Relaxed structures: amorphous Ge21.5Ga14S52.2Se12.3

A learned potential made each cell by melting and quenching, and set its density. DFT then relaxed only the atoms.

A cell of the glass (Ga12Ge17S42Se10), relaxed in r2SCAN-D3:
81
Lattice="12.9565 0 0 0 12.9565 0 0 0 12.9565" pbc="T T T"
S 5.093 4.116 0.465
Ge 7.304 4.394 0.557
S 2.42 0.885 0.76
S 7.81 6.547 0.873
Ge 0.866 2.604 1.03
Se 1.926 4.765 0.996
S 6.746 11.99 1.035
Ga 9.17 11.732 1.146
Ge 12.923 6.168 1.271
S 10.002 9.527 1.489
Ga 5.701 9.922 1.574
Ga 12.363 9.741 1.783
Se 3.423 9.596 1.982
S 11.332 5.034 2.254
S 12.691 11.835 2.505
Se 7.619 3.278 2.641
S 0.444 7.913 2.578
Ge 5.331 3.996 2.721
S 9.364 0.141 2.991
S 0.129 2.061 3.049
Ge 7.206 6.814 3.009
S 6.921 9.079 3.334
Ga 9.257 8.987 3.594
S 3.919 2.614 3.714
S 5.242 6.03 3.661
Ga 12.666 4.146 3.862
Ge 11.127 12.216 3.973
Ge 2.988 10.279 4.213
Se 9.107 6.752 4.375
S 2.902 12.466 4.466
S 1.46 5.261 4.788
S 0.954 9.713 4.945
S 10.343 10.349 5.121
Ge 2.816 3.654 5.449
S 4.436 9.333 5.643
S 11.224 3.7 5.784
Ga 1.249 11.788 5.849
S 12.102 0.009 5.917
Se 7.386 12.645 6.224
S 1.9 2.022 6.652
Ga 12.639 2.221 6.8
S 4.346 4.465 6.888
Ge 8.833 10.971 6.906
S 11.235 7.544 7.04
Se 7.732 8.966 7.209
S 2.13 7.4 7.336
Ge 3.138 9.433 7.465
Ga 11.11 5.229 7.56
S 2.086 11.315 7.915
Ge 0.209 7.413 8.341
Ga 6.881 0.674 8.38
S 8.932 5.526 8.408
Ga 9.377 7.871 8.535
S 10.309 11.61 8.474
S 8.489 2.214 8.631
S 4.699 1.071 8.662
Ge 4.281 3.229 8.768
S 11.9 2.208 8.942
S 12.805 5.344 9.016
S 4.751 9.083 8.968
S 0.03 9.189 9.661
Ge 7.808 3.936 9.797
S 5.721 4.623 9.922
S 7.062 11.716 9.918
Ge 0.605 2.159 10.432
Ge 9.231 11.036 10.35
S 0.723 12.883 10.423
Se 2.573 3.514 10.467
Se 9.431 8.718 10.761
Ga 3.937 9.108 11.026
S 3.718 11.462 11.343
Ge 0.63 8.397 11.617
S 2.603 7.517 11.849
S 8.665 3.712 11.87
Ga 6.04 11.346 11.91
Se 10.089 12.467 12.023
Ge 1.82 12.333 12.234
S 12.364 2.656 12.289
S 12.045 6.973 12.324
Se 6.072 8.958 12.284
S 0.308 10.425 12.651

A cell of the glass (Ga10Ge17S41Se10), relaxed in r2SCAN-D3:
78
Lattice="12.8073 0 0 0 12.8073 0 0 0 12.8073" pbc="T T T"
Ga 8.342 6.821 0.176
S 6.786 5.136 0.341
S 7.206 8.76 0.316
S 2.814 4.638 0.903
S 10.396 6.364 0.903
Se 0.767 7.965 1.092
S 12.288 3.512 1.221
Se 2.363 0.659 1.272
Ga 1.491 2.746 1.852
Ge 2.407 6.593 2.114
S 9.63 10.819 2.094
S 5.885 11.324 2.062
Ge 7.53 9.85 2.169
Ge 6.063 5.819 2.276
S 4.443 7.402 2.4
S 7.852 6.771 3.286
S 8.015 1.052 3.434
Ge 0.075 8.197 3.354
S 5.591 4.05 3.557
S 0.085 10.418 3.829
S 11.714 0.919 3.898
S 9.761 3.999 3.947
Ge 10.682 10.077 3.873
Ga 6.2 12.446 3.939
S 7.292 8.582 4.044
S 1.836 3.175 4.054
Ga 7.611 3.268 4.069
S 1.373 6.549 4.123
S 10.806 7.876 4.119
S 4.522 1.17 4.345
Ga 9.711 0.612 4.876
Ge 0.393 1.971 5.147
S 9.481 11.19 5.493
Ge 3.371 12.737 5.61
S 6.352 11.09 5.761
Se 4.201 10.624 5.973
Ge 10.248 3.802 6.077
S 1.44 0.352 6.445
S 7.214 2.715 6.365
S 9.073 1.887 6.875
Se 12.403 3.404 6.861
Se 9.46 5.582 7.368
S 5.853 6.102 7.42
Se 2.427 6.815 7.482
Ga 10.181 10.757 7.669
Ge 7.391 4.588 7.887
S 10.828 8.665 7.907
S 3.747 3.165 8.129
Ge 3.989 5.296 8.372
S 5.878 0.419 8.462
Se 11.474 12.563 8.452
S 8.101 10.39 8.738
S 4.753 9.2 9.325
Ge 2.841 8.075 9.446
Ga 5.374 2.333 9.601
S 7.199 3.705 9.825
Ge 7.262 12.19 9.829
Ga 9.704 8.858 9.851
S 1.078 9.198 9.894
S 2.754 12.186 10.431
Se 8.933 6.708 10.517
S 3.712 6.04 10.634
Ge 10.624 12.284 10.65
S 8.771 0.702 10.774
S 1.397 2.803 10.896
S 10.579 3.517 10.883
S 0.271 6.227 11.031
Ge 4.375 10.658 11.003
Ge 1.875 4.901 11.572
Se 10.581 10.144 11.61
Ga 10.907 5.626 11.688
S 6.23 11.597 11.677
S 4.835 2.398 11.756
Ga 3.033 1.155 11.884
Ge 1.405 10.507 11.892
Ge 12.144 2.591 12.051
Se 12.145 0.268 12.268
S 3.445 9.598 12.648

A cell of the glass (Ga12Ge18S43Se10), relaxed in r2SCAN-D3:
83
Lattice="13.0604 0 0 0 13.0604 0 0 0 13.0604" pbc="T T T"
S 5.588 9.201 0.046
Ge 2.152 5.544 0.207
S 10.582 1.349 0.287
Ge 4.044 10.807 0.405
Ga 4.838 7.102 0.642
S 1.971 10.118 0.658
S 1.06 3.778 0.863
S 6.709 5.928 1.014
Ga 5.294 0.404 1.132
Ge 8.539 1.714 1.088
S 10.917 5.251 1.228
S 1.021 0.475 1.405
Se 4.547 2.608 1.479
S 2.929 6.825 1.812
S 7.438 12.986 1.81
Ga 11.839 0.752 2.042
Ga 2.311 2.332 2.071
S 11.046 11.427 2.211
Ga 1.948 11.636 2.331
S 9.034 8.213 2.366
S 4.28 11.762 2.505
S 12.648 8.126 2.615
Ge 10.827 6.847 2.758
S 8.461 3.096 2.881
Ge 7.063 6.985 2.883
Ge 10.525 3.88 2.992
S 5.611 8.569 3.398
Ge 9.001 10.593 3.392
Ge 12.194 10.071 3.625
S 11.891 2.271 3.698
S 2.004 2.722 4.442
S 10.682 5.516 4.535
Se 1.069 11.034 4.455
S 5.662 1.616 4.59
S 6.872 5.627 4.605
S 10.547 9.712 5.108
S 3.08 6.596 5.241
Ga 5.309 7.206 5.213
Ge 3.847 2.396 5.471
S 8.654 0.384 5.962
Ge 7.036 1.835 6.407
S 3.428 10.034 6.726
S 4.569 3.953 6.937
S 6.442 8.022 6.996
Se 1.97 0.916 7.081
Ge 2.935 5.578 7.128
Ga 11.209 10.618 7.204
S 11.788 12.896 7.218
S 10.382 3.204 7.331
Ge 8.312 4.06 7.3
S 12.964 9.288 7.389
Se 9.223 6.297 7.493
Ge 9.918 1.067 7.687
S 1.029 4.608 7.677
Ge 4.965 9.195 7.989
S 5.92 0.831 8.058
Ga 1.752 10.199 8.24
S 9.261 10.512 8.281
Ge 1.561 2.7 8.793
S 3.819 6.851 8.776
S 1.884 12.51 8.872
Ga 5.149 2.686 8.957
Se 6.972 4.2 9.362
Ga 12.644 12.922 9.407
S 5.53 10.434 9.648
S 9.247 0.907 9.774
Ge 9.269 6.607 9.907
Se 12.687 2.176 9.978
Ge 10.138 10.177 10.284
Se 3.288 2.74 10.375
S 10.91 8.055 10.384
Ga 8.783 3.018 10.597
Ge 2.494 7.21 10.596
Se 2.058 9.496 10.551
S 7.233 7.172 10.656
S 10.182 4.781 10.827
S 11.985 11.349 10.854
Ga 6.976 9.349 11.058
Se 0.616 6.183 11.539
S 8.625 10.658 11.815
S 3.994 5.888 11.861
S 4.619 12.513 12.23
Se 7.279 2.612 12.396

A cell of the glass (Ga12Ge18S44Se10), relaxed in r2SCAN-D3:
84
Lattice="13.1137 0 0 0 13.1137 0 0 0 13.1137" pbc="T T T"
S 4.845 3.38 0.177
Ga 2.938 4.954 0.47
S 8.069 9.052 0.491
S 11.304 10.839 0.545
S 12.98 7.036 0.997
S 5.166 11.575 0.975
S 7.962 1.953 1.103
Ge 7.302 11.063 1.129
S 0.964 3.534 1.16
Se 10.648 4.356 1.301
Ge 6.277 3.153 1.922
Se 2.038 9.92 1.851
Ge 12.789 5.165 2.084
S 11.317 0.861 2.399
S 3.191 6.039 2.368
Ga 1.598 7.635 2.377
Ga 10.428 11.736 2.419
S 6.941 5.191 2.519
Ge 4.248 10.211 2.523
Ga 9.587 2.514 2.585
Se 5.76 8.428 2.897
S 8.254 11.786 2.973
Se 5.272 1.738 3.534
S 1.726 0.314 4.155
Ge 12.622 0.342 4.237
Se 11.934 11.135 4.246
S 0.198 7.651 4.339
Se 13.004 5.431 4.445
Ge 7.668 4.745 4.573
S 4.222 10.975 4.647
Se 8.946 2.824 4.824
S 8.909 6.542 5.061
Ge 4.889 8.881 5.053
Ge 4.926 2.881 5.592
S 3.36 7.41 5.569
S 12.483 2.012 5.725
S 2.792 3.55 5.711
Ge 1.6 1.685 5.958
S 6 4.778 6.046
Ge 1.678 8.931 6.007
S 9.678 0.217 6.152
S 6.44 8.789 6.626
Ga 10.921 11.59 6.64
Ge 7.753 12.094 6.558
Se 5.488 1.05 7.012
Ge 9.681 6.239 7.112
S 9.226 10.105 7.072
S 11.355 7.596 7.214
S 13.038 11.451 7.24
S 2.131 0.991 8.009
S 0.513 4.615 8.023
S 9.849 4.195 8.127
S 3.663 10.574 8.073
S 1.231 8.203 8.411
Ge 5.101 8.97 8.388
Ga 12.774 6.589 8.657
S 8.162 6.936 8.715
Ge 0.412 12.908 8.821
Ga 12.046 3.37 8.897
S 4.451 6.93 8.876
S 8.281 12.668 9.006
Ga 8.753 9.179 9.11
Ge 5.891 1.761 9.29
S 8.141 1.547 9.498
Se 11.731 1.128 9.588
S 5.157 3.784 9.626
Ga 2.155 9.912 9.707
Ga 9.254 5.408 10.082
S 6.654 9.624 10.063
Ga 6.725 11.89 10.483
S 5.016 0.167 10.616
S 10.428 9.521 10.579
S 1.077 11.722 10.558
Se 11.452 6.363 10.856
S 12.036 4.208 11.104
Ge 3.916 7.108 11.057
S 2.421 5.503 11.472
S 3.225 9.139 11.545
Ga 6.11 4.555 11.561
S 8.349 4.194 11.665
S 5.784 6.708 12.154
S 8.206 12.139 12.368
Ge 9.566 10.254 12.469
Ge 12.111 2.75 13.043

A cell of the glass (Ga10Ge17S41Se10), relaxed in r2SCAN-D3:
78
Lattice="12.8073 0 0 0 12.8073 0 0 0 12.8073" pbc="T T T"
Ge 4.423 5.855 0.112
S 12.618 5.291 0.292
Ge 6.739 7.544 0.442
S 9.382 1.698 0.514
Ge 3.885 2.371 0.638
Ge 7.22 1.043 0.736
Ge 8.633 10.602 0.755
Ge 0.508 12.699 0.811
S 4.728 7.897 1.127
S 8.637 8.318 1.068
S 0.269 1.946 1.675
S 3.957 4.396 1.661
S 1.789 7.564 1.825
S 3.359 1.158 2.435
Ge 0.152 6.088 2.394
S 9.197 11.534 2.645
S 12.71 11.56 2.603
Se 7.115 1.79 2.962
Se 10.965 6.998 3.047
Ge 12.396 0.799 3.506
Se 5.337 10.955 3.499
Ga 5.181 0.652 3.651
Se 0.967 4.337 3.748
S 10.342 1.402 4.004
S 6.666 7.556 4.174
Ge 7.665 10.846 4.198
S 8.266 8.726 4.638
S 4.753 4.093 4.811
S 3.329 7.317 4.98
Ga 2.759 5.041 5.219
S 0.615 1.242 5.421
Se 1.842 10.648 5.703
S 10.803 10.639 5.654
S 12.731 7.455 5.77
Ga 4.216 11.029 5.813
S 7.662 12.297 5.846
S 4.321 0.555 5.945
Ga 11.392 2.152 5.878
S 7.563 3.179 6.137
Ga 5.426 7.642 6.091
S 10.873 4.306 6.175
Ge 1.918 8.423 6.349
Ge 5.667 4.217 6.811
Ga 11.021 8.736 6.757
Ga 12.697 5.319 6.881
S 9.351 7.259 7.099
Ga 9.482 11.761 7.076
S 1.882 4.457 7.177
Se 5.468 9.699 7.277
S 10.308 1.129 7.74
S 5.859 6.186 7.747
Ge 8.456 2.451 8.014
Ge 4.908 1.112 8.171
S 2.456 7.903 8.417
S 4.545 3.251 8.502
S 11.959 9.603 8.735
Ge 9.942 6.18 8.914
Se 7.101 0.78 9.028
S 8.625 10.711 8.969
S 12.196 5.823 9.142
S 3.734 12.449 9.308
Ga 0.475 7.868 9.463
Se 8.753 4.228 9.619
S 0.167 0.19 9.867
Ge 10.091 9.51 10.006
S 9.535 7.48 10.722
Ga 2.245 0.419 10.885
S 2.994 6.064 11.288
S 10.072 1.466 11.396
S 0.603 8.611 11.543
Ge 11.768 0.027 11.679
S 2.38 2.506 11.823
S 5.725 2.029 12.206
S 6.58 5.688 12.163
Se 10.721 10.486 12.2
Ge 1.304 6.846 12.59
Se 6.765 11.635 12.647
S 2.258 11.79 12.662

A cell of the glass (Ga12Ge17S42Se10), relaxed in r2SCAN-D3:
81
Lattice="12.9565 0 0 0 12.9565 0 0 0 12.9565" pbc="T T T"
Ga 0.379 12.19 0.15
S 6.692 5.303 0.423
Se 6.445 9.907 0.416
S 2.139 6.79 0.629
S 5.901 1.731 0.735
Ge 0.108 5.916 0.677
S 11.757 0.527 1.081
S 9.974 10.136 1.168
S 0.89 10.311 1.385
Ga 3.623 1.1 1.562
Ge 6.839 3.556 1.77
S 3.054 3.306 1.859
S 4.735 7.768 2.24
Ge 7.956 9.574 2.209
Ge 10.498 12.122 2.235
S 8.561 0.124 2.332
Ge 6.499 6.546 2.267
S 8.908 3.613 2.519
Ge 11.831 9.351 2.748
S 3.858 12.211 2.693
S 12.36 5.674 2.786
S 8.459 7.426 2.753
S 5.669 4.545 3.478
S 0.238 2.153 3.603
Ga 8.753 1.794 3.827
S 1.957 8.555 3.841
Ga 2.082 3.348 3.922
S 7.21 10.723 3.925
S 11.388 11.208 4.019
Ga 3.721 7.236 4.234
Ge 0.605 6.868 4.27
S 6.698 1.338 4.688
Ga 3.448 12.649 4.822
S 2.296 5.411 4.974
S 3.457 2.027 5.324
Ge 5.528 3.037 5.344
S 10.371 1.17 5.409
Ge 12.257 2.503 5.536
S 5.584 7.411 5.531
S 1.404 11.723 5.535
S 11.466 4.522 5.629
S 12.11 7.661 5.691
Ga 6.449 9.535 5.673
S 8.547 5.862 6.378
Se 4.825 11.352 6.416
S 8.142 9.451 7.143
Ga 2.657 10.437 7.061
S 0.556 2.098 7.279
Se 5.168 4.081 7.347
Ga 6.511 6.065 7.294
Ga 0.396 12.816 7.369
Se 2.663 8.157 7.55
Ge 10.068 1.124 7.739
Ga 0.34 7.646 7.685
Ge 11.275 4.813 7.85
Se 7.788 0.536 7.894
S 9.724 6.404 7.986
S 11.244 12.23 7.967
S 0.162 5.589 8.735
S 12.116 9.254 8.772
S 10.393 2.989 8.92
Se 2.035 11.93 8.962
Ge 7.345 8.945 9.125
Se 6.153 6.956 9.427
Ge 0.556 10.349 10.03
S 6.05 10.597 9.961
Ge 7.352 0.967 10.162
S 5.165 0.579 10.516
S 9.03 9.135 10.605
S 7.298 3.167 10.719
S 2.138 9.158 11.066
Se 3.539 4.008 11.305
S 12.212 11.574 11.281
Ge 5.323 2.552 11.526
Ge 7.688 10.665 11.48
Se 8.736 12.79 11.694
Se 12.687 3.86 12.556
S 11.977 7.606 12.621
S 2.271 0.671 12.659
Ga 1.901 2.981 12.75
Ge 1.013 8.587 12.853
